Relaxed structures: Pnnm NiSb2(010) on I4/mmm Na2HgO2(001)

6 cells of NiSb2(010) on 10 of Na2HgO2(001), with [001] along [2-10]; the film is strained by −2.7% and −3.5% in the plane and +2.5% along its normal. The learned potential PET-MAD placed the film on the substrate, for up to three pairs of terminations. DFT then relaxed up to 6 Å on each side of the interface, with the rest of the substrate held and the rest of the film rigid, and the same atoms of each slab alone.

The interface (30 Hg, 60 Na, 24 Ni, 60 O and 48 Sb atoms), relaxed in r2SCAN+rVV10:
222
Lattice="3.349 6.698 0 -13.396 6.698 0 0 0 46.08" pbc="T T F"
Na -1.667 1.675 6.774
Na -8.365 5.024 6.774
Na -5.016 5.024 6.774
Na -1.667 5.024 6.774
Na 1.682 5.024 6.774
Na -11.714 8.373 6.774
Na -8.365 8.373 6.774
Na -5.016 8.373 6.774
Na -1.667 8.373 6.774
Na -8.365 11.722 6.774
O -6.688 3.348 7.094
O -3.339 3.348 7.094
O 0.01 3.348 7.094
O -13.386 6.697 7.094
O -10.037 6.697 7.094
O -6.688 6.697 7.094
O -3.339 6.697 7.094
O 0.01 6.697 7.094
O -10.037 10.046 7.094
O -6.688 10.046 7.094
Hg -6.691 3.352 9.087
Hg -3.342 3.352 9.087
Hg 0.007 3.351 9.087
Hg -13.39 6.7 9.087
Hg -10.041 6.7 9.087
Hg -6.691 6.7 9.087
Hg -3.342 6.7 9.087
Hg 0.007 6.7 9.087
Hg -10.041 10.05 9.087
Hg -6.691 10.05 9.087
O -3.351 3.348 11.069
O -0.002 3.348 11.069
O -10.05 6.697 11.069
O -6.7 6.697 11.069
O -3.351 6.697 11.069
O -0.002 6.697 11.069
O 3.346 6.697 11.069
O -10.05 10.046 11.069
O -6.7 10.046 11.069
O -3.352 10.046 11.069
Na -1.675 1.675 11.43
Na -8.373 5.024 11.43
Na -5.024 5.024 11.43
Na -1.675 5.024 11.43
Na 1.675 5.024 11.43
Na -11.722 8.373 11.43
Na -8.373 8.373 11.43
Na -5.024 8.373 11.43
Na -1.674 8.373 11.43
Na -8.373 11.722 11.43
Na 0 0 13.356
Na -6.698 3.349 13.356
Na -3.349 3.349 13.356
Na 0 3.349 13.356
Na -10.047 6.698 13.356
Na -6.698 6.698 13.356
Na -3.349 6.698 13.356
Na 0 6.698 13.356
Na -10.047 10.047 13.356
Na -6.698 10.047 13.356
O -1.675 1.675 13.726
O -8.373 5.024 13.726
O -5.024 5.024 13.726
O -1.675 5.024 13.726
O 1.675 5.024 13.726
O -11.722 8.373 13.726
O -8.373 8.373 13.726
O -5.024 8.373 13.726
O -1.674 8.373 13.726
O -8.373 11.722 13.726
Hg -1.675 1.675 15.721
Hg -8.373 5.024 15.721
Hg -5.024 5.024 15.721
Hg -1.675 5.024 15.721
Hg 1.675 5.024 15.721
Hg -11.722 8.373 15.721
Hg -8.373 8.373 15.721
Hg -5.024 8.373 15.721
Hg -1.674 8.373 15.721
Hg -8.373 11.722 15.721
O -1.675 1.675 17.716
O -8.373 5.024 17.716
O -5.024 5.024 17.716
O -1.675 5.024 17.716
O 1.675 5.024 17.716
O -11.722 8.373 17.716
O -8.373 8.373 17.716
O -5.024 8.373 17.716
O -1.674 8.373 17.716
O -8.373 11.722 17.716
Na 0 0 18.086
Na -6.698 3.349 18.086
Na -3.349 3.349 18.086
Na 0 3.349 18.086
Na -10.047 6.698 18.086
Na -6.698 6.698 18.086
Na -3.349 6.698 18.086
Na 0 6.698 18.086
Na -10.047 10.047 18.086
Na -6.698 10.047 18.086
Na -1.674 1.677 20.02
Na -8.371 5.024 20.024
Na -5.025 5.025 20.025
Na -1.674 5.025 20.021
Na 1.674 5.024 20.02
Na -11.723 8.37 20.019
Na -8.371 8.372 20.023
Na -5.024 8.373 20.023
Na -1.675 8.374 20.021
Na -8.373 11.72 20.021
O -3.35 3.35 20.384
O -6.699 3.35 20.399
O 0.001 3.35 20.381
O -10.044 6.699 20.372
O -6.697 6.698 20.425
O -3.35 6.7 20.373
O 0.003 6.701 20.393
O 3.347 6.697 20.391
O -10.049 10.045 20.391
O -6.697 10.046 20.38
Hg -10.041 6.697 22.349
Hg -3.362 6.704 22.35
Hg -3.36 3.343 22.362
Hg 0.004 3.345 22.36
Hg -6.702 3.357 22.38
Hg -6.706 6.695 22.408
Hg 0.009 6.705 22.373
Hg 3.328 6.684 22.37
Hg -10.06 10.032 22.37
Hg -6.694 10.032 22.358
O -3.358 3.342 24.337
O 0.001 3.338 24.334
O -10.051 6.689 24.323
O -3.365 6.702 24.324
O 3.325 6.673 24.346
O -10.065 10.032 24.347
O -6.697 10.025 24.333
O -6.698 3.361 24.359
O -6.719 6.695 24.392
O -0.005 6.696 24.351
Na -1.681 5.041 24.614
Na -8.358 11.688 24.613
Na -1.669 1.686 24.744
Na -11.755 8.325 24.689
Na -5.027 8.367 24.718
Na -1.701 8.371 24.735
Na -8.399 5.032 24.753
Na -5.006 5.01 24.761
Na 1.664 5.005 24.807
Na -8.392 8.376 24.777
Sb -6.124 6.647 27.553
Sb 0.027 7.759 27.619
Sb -10.544 8.932 27.619
Sb -4.427 9.995 27.606
Sb -8.904 12.275 27.612
Sb -1.635 4.389 27.663
Ni -3.562 3.282 28.806
Ni -8.015 5.508 28.773
Ni -1.88 6.627 28.795
Ni -12.47 7.777 28.792
Ni -6.347 8.852 28.77
Ni -10.8 11.123 28.804
Sb -4.108 5.657 29.403
Sb 2.06 6.783 29.421
Sb -8.555 7.866 29.416
Sb -2.418 8.991 29.422
Sb -6.886 11.222 29.402
Sb 0.398 3.427 29.451
Sb -7.001 5.008 30.945
Sb -5.324 8.357 30.937
Sb -2.534 2.782 30.962
Sb -0.86 6.128 30.96
Sb -11.454 7.244 30.95
Sb -9.783 10.594 30.961
Ni -0.451 3.833 31.91
Ni -4.923 6.064 31.901
Ni 1.221 7.184 31.907
Ni -9.379 8.297 31.907
Ni -3.25 9.412 31.903
Ni -7.701 11.645 31.902
Sb -0.009 1.517 32.816
Sb -4.488 3.754 32.821
Sb 1.664 4.873 32.822
Sb -8.94 5.984 32.816
Sb -2.812 7.1 32.819
Sb -7.264 9.332 32.813
Sb -1.417 4.314 34.174
Sb -5.882 6.546 34.174
Sb 0.258 7.663 34.174
Sb -10.347 8.779 34.174
Sb -4.207 9.895 34.174
Sb -8.673 12.128 34.174
Ni -3.52 3.272 35.101
Ni -7.986 5.505 35.101
Ni -1.846 6.621 35.101
Ni -12.451 7.738 35.101
Ni -6.311 8.854 35.101
Ni -10.777 11.087 35.101
Sb 0.523 3.345 35.987
Sb -3.942 5.577 35.987
Sb 2.198 6.693 35.987
Sb -8.408 7.81 35.987
Sb -2.268 8.926 35.987
Sb -6.733 11.159 35.987
Sb -2.688 2.853 37.58
Sb -7.153 5.085 37.58
Sb -1.013 6.202 37.58
Sb -11.618 7.318 37.58
Sb -5.478 8.434 37.58
Sb -9.944 10.667 37.58
Ni -0.456 3.827 38.156
Ni -4.922 6.06 38.156
Ni 1.218 7.176 38.156
Ni -9.387 8.293 38.156
Ni -3.247 9.409 38.156
Ni -7.713 11.642 38.156
Sb -0.245 1.629 39.361
Sb -4.71 3.862 39.361
Sb 1.43 4.978 39.361
Sb -9.175 6.095 39.361
Sb -3.035 7.211 39.361
Sb -7.501 9.444 39.361

The strained slab of Pnnm NiSb2(010) alone (24 Ni and 48 Sb atoms), relaxed in r2SCAN+rVV10:
72
Lattice="3.349 6.698 0 -13.396 6.698 0 0 0 25.6" pbc="T T F"
Sb -1.651 4.43 6.895
Sb -6.116 6.663 6.895
Sb 0.024 7.779 6.895
Sb -10.582 8.896 6.895
Sb -4.442 10.012 6.895
Sb -8.907 12.244 6.896
Ni -3.56 3.291 8.095
Ni -8.025 5.524 8.095
Ni -1.885 6.64 8.095
Ni -12.491 7.757 8.095
Ni -6.351 8.873 8.095
Ni -10.816 11.106 8.095
Sb 0.357 3.426 8.713
Sb -4.109 5.659 8.713
Sb 2.031 6.775 8.713
Sb -8.574 7.892 8.713
Sb -2.434 9.008 8.713
Sb -6.899 11.241 8.713
Sb -2.541 2.783 10.256
Sb -7.006 5.016 10.256
Sb -0.866 6.132 10.256
Sb -11.471 7.249 10.256
Sb -5.332 8.365 10.256
Sb -9.797 10.598 10.256
Ni -0.463 3.838 11.208
Ni -4.929 6.071 11.208
Ni 1.211 7.187 11.208
Ni -9.394 8.303 11.208
Ni -3.254 9.42 11.208
Ni -7.719 11.652 11.208
Sb -0.023 1.525 12.121
Sb -4.488 3.758 12.121
Sb 1.651 4.874 12.121
Sb -8.954 5.991 12.121
Sb -2.814 7.107 12.121
Sb -7.279 9.34 12.121
Sb -1.428 4.322 13.477
Sb -5.893 6.555 13.477
Sb 0.247 7.671 13.477
Sb -10.358 8.788 13.477
Sb -4.218 9.904 13.477
Sb -8.684 12.137 13.477
Ni -3.531 3.281 14.404
Ni -7.997 5.514 14.404
Ni -1.857 6.63 14.404
Ni -12.462 7.746 14.404
Ni -6.322 8.863 14.404
Ni -10.788 11.095 14.404
Sb 0.512 3.353 15.29
Sb -3.953 5.586 15.29
Sb 2.187 6.702 15.29
Sb -8.418 7.818 15.29
Sb -2.279 8.935 15.29
Sb -6.744 11.167 15.29
Sb -2.699 2.861 16.883
Sb -7.164 5.094 16.883
Sb -1.024 6.21 16.883
Sb -11.629 7.327 16.883
Sb -5.489 8.443 16.883
Sb -9.955 10.676 16.883
Ni -0.467 3.836 17.459
Ni -4.933 6.069 17.459
Ni 1.207 7.185 17.459
Ni -9.398 8.301 17.459
Ni -3.258 9.418 17.459
Ni -7.724 11.65 17.459
Sb -0.256 1.638 18.665
Sb -4.721 3.871 18.665
Sb 1.419 4.987 18.665
Sb -9.186 6.103 18.665
Sb -3.046 7.22 18.665
Sb -7.512 9.452 18.665
